Relaxed point defects in In2O3 (Ia-3)

Each is one defect in a periodic cell, named by the atoms that it adds and removes. Nearby atoms may have rearranged, and its site needn't be the most stable one. Unless it was free, the lattice is the bulk crystal's, which may come from another functional.

One interstitial Se atom (In32O48Se, charge -2), relaxed in r2SCAN:
81
Lattice="0 0 -10.1577 0 10.1577 0 10.1577 0 0" pbc="T T T"
In 2.533 2.846 -10.148
In 7.634 7.201 -10.111
In 5.134 10.102 -10.103
O 6.368 3.59 -9.279
O 8.485 5.473 -9.283
O 8.816 8.816 -9.342
O 3.684 1.309 -9.2
O 1.403 6.44 -9.223
O 9.213 1.448 -8.863
O 1.49 9.294 -8.868
O 0.983 3.645 -8.846
O 5.895 6.419 -8.803
O 4.156 8.717 -8.762
O 6.475 0.915 -8.715
O 3.7 4.066 -8.732
In 5.067 2.489 -7.975
In 0.234 7.786 -8.004
In 7.22 4.875 -7.757
In 2.92 0.024 -7.589
In 2.178 5.081 -7.628
In 8.034 10.112 -7.608
In 0 2.533 -7.285
In 5.109 7.604 -7.199
Se 8.291 6.977 -6.987
O 9.749 9.282 -6.73
O 8.798 3.998 -6.566
O 1.444 1.115 -6.525
O 3.691 6.009 -6.519
O 4.137 1.472 -6.395
O 6.008 3.673 -6.434
O 1.084 6.576 -6.428
O 6.425 9.328 -6.418
O 8.705 1.383 -6.009
O 1.378 3.82 -6.042
O 3.635 8.86 -6.02
O 6.007 6.673 -5.543
In 10.022 5.214 -5.212
In 5.069 0.054 -5.055
In 2.533 2.282 -5.107
In 7.601 2.897 -5.075
In 2.546 7.289 -5.066
In 0.034 0.109 -5.04
In 4.964 5.038 -5.035
In 7.461 7.991 -4.875
O 6.5 1.367 -4.062
O 3.607 3.744 -4.063
O 1.436 8.854 -4.09
O 8.661 6.43 -3.994
O 9.189 3.698 -3.816
O 1.01 1.467 -3.747
O 1.262 6.051 -3.691
O 8.796 9.218 -3.684
O 3.73 1.014 -3.644
O 6.381 4.085 -3.635
O 3.978 6.522 -3.64
O 5.953 8.844 -3.603
In 10.154 7.635 -2.896
In 5.082 2.537 -2.838
In 7.261 0.004 -2.494
In 2.796 5.107 -2.54
In 7.947 5.069 -2.526
In 2.236 10.154 -2.541
In 10.131 2.546 -2.281
In 5.062 7.586 -2.157
O 8.84 0.941 -1.481
O 1.329 4.073 -1.459
O 6.374 6.018 -1.441
O 9.229 6.527 -1.379
O 1.016 8.738 -1.375
O 3.773 9.197 -1.398
O 6.04 1.391 -1.307
O 4.061 3.642 -1.346
O 8.713 3.632 -1.112
O 1.436 1.352 -1.016
O 3.605 6.395 -0.944
O 6.52 8.757 -0.922
In 0.02 0.015 -0.06
In 0.03 5.043 -0.097
In 7.646 2.164 -0.018
In 5.024 5.053 -0.008
In 2.587 7.976 -0.015

One interstitial Se atom (In32O48Se), loosely relaxed in r2SCAN:
81
Lattice="0 0 -10.1577 0 10.1577 0 10.1577 0 0" pbc="T T T"
In 10.142 0.005 -10.146
In 7.586 2.222 -10.111
In 2.544 2.911 -10.143
In 10.156 5.115 -10.138
O 3.665 1.371 -9.205
O 6.498 3.763 -9.176
O 1.447 6.433 -9.198
O 8.724 8.803 -9.194
O 4.124 8.722 -8.856
O 9.206 1.442 -8.834
O 0.966 3.684 -8.82
O 6.062 6.503 -8.818
O 6.378 0.972 -8.741
O 3.75 4.124 -8.737
O 8.804 6.034 -8.74
O 1.324 9.192 -8.662
In 5.103 2.572 -7.959
In 10.15 7.55 -8.027
In 2.987 0.007 -7.688
In 7.918 0.012 -7.666
In 2.215 5.098 -7.634
In 7.291 5.074 -7.595
In 10.13 2.582 -7.307
In 5.104 7.615 -7.292
O 1.472 1.067 -6.632
O 8.84 4.137 -6.476
O 3.796 6.021 -6.524
O 9.118 8.598 -6.483
O 6.429 9.177 -6.499
O 4.173 1.429 -6.443
O 6.097 3.638 -6.409
O 0.999 6.532 -6.429
O 8.71 1.344 -6.228
O 1.453 3.779 -6.102
O 3.665 8.814 -6.1
O 6.531 6.425 -6.046
In 0.377 9.798 -5.691
In 2.645 2.295 -5.158
In 7.699 2.814 -5.053
In 0.032 5.073 -5.07
In 5.163 5.07 -5.073
In 2.638 7.19 -5.098
In 5.083 10.149 -5.087
In 7.592 7.96 -5.03
O 1.55 8.706 -4.179
O 6.51 1.32 -4.1
O 3.735 3.774 -4.138
O 8.773 6.444 -4.122
O 3.752 0.95 -3.698
O 9.193 3.724 -3.693
O 1.381 6.003 -3.656
O 4.164 6.475 -3.737
O 6.009 8.734 -3.731
Se 9.863 0.626 -3.566
O 1.287 2.012 -3.607
O 6.459 4.086 -3.646
O 8.703 9.053 -3.436
In 5.08 2.546 -2.907
In 0.073 7.578 -2.87
In 2.177 0.067 -2.553
In 7.96 5.116 -2.554
In 7.172 0.024 -2.456
In 2.913 5.056 -2.546
In 5.049 7.63 -2.191
In 10.15 2.704 -2.036
O 6.418 6.064 -1.436
O 3.71 9.222 -1.444
O 5.976 1.464 -1.328
O 4.111 3.663 -1.349
O 1.371 4.204 -1.345
O 9.197 6.52 -1.334
O 0.987 8.722 -1.316
O 8.676 0.972 -1.236
O 3.659 6.433 -0.974
O 1.391 1.372 -0.914
O 8.698 3.798 -0.915
O 6.443 8.813 -0.936
In 5.046 0.027 -0.025
In 5.084 5.093 -0.01
In 7.606 7.281 -0.018
In 2.54 7.975 -0.016

One interstitial Se atom (In32O48Se, charge +2), loosely relaxed in r2SCAN:
81
Lattice="0 0 -10.1577 0 10.1577 0 10.1577 0 0" pbc="T T T"
In 5.128 0.021 -10.141
In 2.603 2.968 -10.118
In 0.022 5.13 -10.144
In 5.069 5.07 -10.142
In 2.604 7.949 -10.138
In 7.499 7.156 -10.041
Se 0.662 0.661 -9.5
O 3.692 1.362 -9.186
O 6.517 3.758 -9.189
O 1.422 6.478 -9.163
O 8.638 8.737 -9.09
O 9.179 1.517 -8.773
O 0.978 3.694 -8.802
O 5.985 6.459 -8.758
O 4.145 8.759 -8.807
O 6.476 0.999 -8.741
O 3.761 4.133 -8.694
O 8.808 6.017 -8.708
O 1.391 9.179 -8.647
In 5.109 2.56 -7.947
In 10.121 7.593 -7.906
In 2.968 0.046 -7.56
In 7.951 0.026 -7.562
In 2.216 5.109 -7.603
In 7.271 5.064 -7.577
In 0.046 2.602 -7.196
In 5.094 7.632 -7.239
O 1.362 0.977 -6.469
O 8.832 4.124 -6.483
O 3.76 6.062 -6.495
O 6.433 9.201 -6.476
O 4.134 1.47 -6.404
O 6.063 3.668 -6.403
O 0.975 6.516 -6.405
O 9.192 8.758 -6.352
O 8.76 1.355 -6.018
O 1.471 3.758 -6.031
O 6.529 6.436 -6.023
O 3.682 8.831 -6.038
In 5.073 0.022 -5.096
In 2.562 2.216 -5.054
In 7.633 2.923 -5.07
In 0.022 5.066 -5.094
In 5.096 5.095 -5.069
In 2.588 7.27 -5.1
In 0.02 0.022 -5.034
In 7.627 7.964 -5.044
O 6.462 1.404 -4.177
O 3.669 3.76 -4.101
O 8.76 6.422 -4.105
O 1.456 8.809 -4.149
O 1.001 1.421 -3.685
O 9.202 3.687 -3.731
O 1.406 5.984 -3.706
O 4.141 6.528 -3.727
O 6.061 8.759 -3.741
O 3.76 0.975 -3.647
O 6.436 4.14 -3.635
O 8.884 9.194 -3.441
In 0.124 7.499 -3.012
In 5.066 2.586 -2.893
In 7.154 0.121 -2.659
In 2.26 10.12 -2.571
In 2.925 5.094 -2.531
In 7.965 5.119 -2.538
In 0.026 2.602 -2.212
In 5.119 7.626 -2.198
O 8.737 1.074 -1.524
O 6.017 1.457 -1.354
O 1.356 4.147 -1.405
O 6.424 6.058 -1.404
O 1.081 8.636 -1.429
O 3.811 9.192 -1.405
O 4.125 3.68 -1.332
O 9.196 6.723 -1.282
O 1.514 1.391 -0.983
O 8.758 3.811 -0.973
O 3.689 6.431 -0.962
O 6.709 8.879 -0.968
In 9.331 9.321 -0.842
In 7.594 2.257 -0.042

One interstitial Se atom (In32O48Se, charge +4), loosely relaxed in r2SCAN:
81
Lattice="0 0 -10.1577 0 10.1577 0 10.1577 0 0" pbc="T T T"
In 2.582 2.914 -10.154
In 7.617 7.247 -10.15
In 0.031 0.013 -10.127
In 5.063 0.013 -10.145
In 7.61 2.214 -10.116
In 0.017 5.095 -10.115
In 5.091 5.095 -10.144
In 2.58 7.955 -10.136
O 8.763 8.791 -9.251
O 3.669 1.364 -9.223
O 6.512 3.747 -9.18
O 1.461 6.418 -9.189
O 0.991 3.65 -8.826
O 6.065 6.511 -8.807
O 4.138 8.727 -8.82
O 6.419 0.968 -8.74
O 9.168 1.384 -8.681
O 3.752 4.122 -8.728
O 8.823 6.018 -8.723
O 1.345 9.209 -8.665
In 0.007 7.546 -8.063
In 5.095 2.571 -7.992
In 3.009 0.023 -7.694
In 7.901 10.039 -7.734
In 2.23 5.103 -7.631
In 7.272 5.087 -7.637
In 0.054 2.584 -7.29
In 5.084 7.607 -7.285
O 1.459 1.026 -6.564
O 8.804 4.044 -6.473
O 3.768 6.049 -6.513
O 9.151 8.672 -6.519
O 6.427 9.189 -6.487
O 4.193 1.425 -6.449
O 6.004 3.709 -6.437
O 0.979 6.581 -6.395
O 1.432 3.758 -6.052
O 6.534 6.413 -6.045
O 3.613 8.842 -6.032
O 8.947 1.239 -5.755
In 0.619 9.557 -5.674
In 2.673 2.283 -5.197
In 5.074 0.001 -5.07
In 7.48 3.076 -5.088
In 0.017 5.115 -5.084
In 5.09 5.123 -5.07
In 2.646 7.18 -5.058
In 7.6 7.949 -5.11
O 6.519 1.377 -4.137
O 3.684 3.767 -4.115
O 8.802 6.562 -4.064
Se 9.125 1.071 -4.022
O 1.516 8.727 -4.047
O 0.701 1.253 -3.85
O 8.961 9.494 -3.85
O 3.628 1.017 -3.695
O 9.237 3.674 -3.708
O 1.398 5.992 -3.659
O 4.172 6.517 -3.717
O 6.148 8.769 -3.701
O 6.422 4.172 -3.615
In 5.062 2.576 -2.868
In 0.15 7.507 -2.795
In 2.94 5.09 -2.511
In 7.973 5.123 -2.507
In 2.239 10.131 -2.494
In 7.116 10.155 -2.38
In 5.104 7.604 -2.168
In 0.033 2.704 -2.01
O 8.812 0.948 -1.414
O 1.382 4.18 -1.374
O 6.441 6.059 -1.409
O 3.775 9.193 -1.43
O 6.016 1.466 -1.321
O 4.126 3.673 -1.335
O 9.22 6.499 -1.315
O 0.998 8.751 -1.322
O 1.42 1.381 -1.04
O 3.677 6.434 -0.96
O 8.72 3.763 -0.911
O 6.482 8.805 -0.902

One interstitial Se atom (In32O48Se, charge +3, atomic moments summing to 0.8 μB), loosely relaxed in r2SCAN:
81
Lattice="0 0 -10.1577 0 10.1577 0 10.1577 0 0" pbc="T T T"
In 5.132 0.019 -10.144
In 2.622 2.996 -10.122
In 0.02 5.131 -10.144
In 5.072 5.072 -10.145
In 7.492 7.146 -10.021
Se 0.766 0.766 -9.396
O 3.68 1.362 -9.198
O 6.52 3.757 -9.19
O 1.415 6.495 -9.16
O 8.688 8.759 -9.111
O 9.243 1.444 -8.818
O 0.967 3.679 -8.802
O 5.975 6.462 -8.754
O 4.118 8.763 -8.805
O 6.496 1.003 -8.749
O 3.761 4.139 -8.692
O 8.803 6.017 -8.707
O 1.346 9.242 -8.72
In 5.113 2.565 -7.947
In 10.108 7.583 -7.901
In 7.945 0.002 -7.561
In 2.218 5.112 -7.599
In 7.262 5.065 -7.574
In 2.997 0.042 -7.543
In 0.042 2.621 -7.167
In 5.085 7.626 -7.234
O 1.363 0.966 -6.484
O 8.83 4.13 -6.486
O 3.758 6.06 -6.495
O 6.426 9.194 -6.479
O 4.14 1.471 -6.403
O 6.061 3.669 -6.406
O 0.974 6.519 -6.406
O 9.189 8.756 -6.349
O 8.764 1.359 -6.046
O 1.472 3.76 -6.024
O 6.527 6.433 -6.022
O 3.678 8.829 -6.034
In 5.074 0.018 -5.092
In 2.566 2.217 -5.052
In 7.627 2.929 -5.079
In 0.02 5.072 -5.09
In 5.094 5.093 -5.07
In 2.591 7.261 -5.097
In 0.02 0.019 -5.032
In 7.62 7.956 -5.04
O 6.463 1.409 -4.188
O 3.669 3.757 -4.104
O 8.765 6.427 -4.098
O 1.457 8.802 -4.147
O 1.004 1.414 -3.668
O 9.195 3.684 -3.738
O 1.409 5.976 -3.7
O 4.142 6.527 -3.73
O 6.066 8.765 -3.736
O 3.758 0.973 -3.644
O 6.435 4.141 -3.637
O 8.886 9.2 -3.417
In 0.142 7.493 -3.015
In 5.067 2.59 -2.903
In 7.149 0.141 -2.672
In 2.263 10.107 -2.58
In 2.93 5.084 -2.538
In 7.957 5.124 -2.544
In 0.002 2.602 -2.219
In 5.125 7.619 -2.207
O 8.76 1.052 -1.475
O 6.017 1.455 -1.362
O 1.359 4.118 -1.4
O 6.428 6.065 -1.399
O 1.053 8.688 -1.404
O 3.815 9.187 -1.407
O 4.131 3.677 -1.335
O 9.2 6.748 -1.278
O 8.757 3.814 -0.975
O 3.685 6.425 -0.97
O 6.748 8.884 -0.964
O 1.443 1.345 -0.919
In 9.246 9.244 -0.919
In 7.583 2.262 -0.056
In 2.603 7.943 -0.004
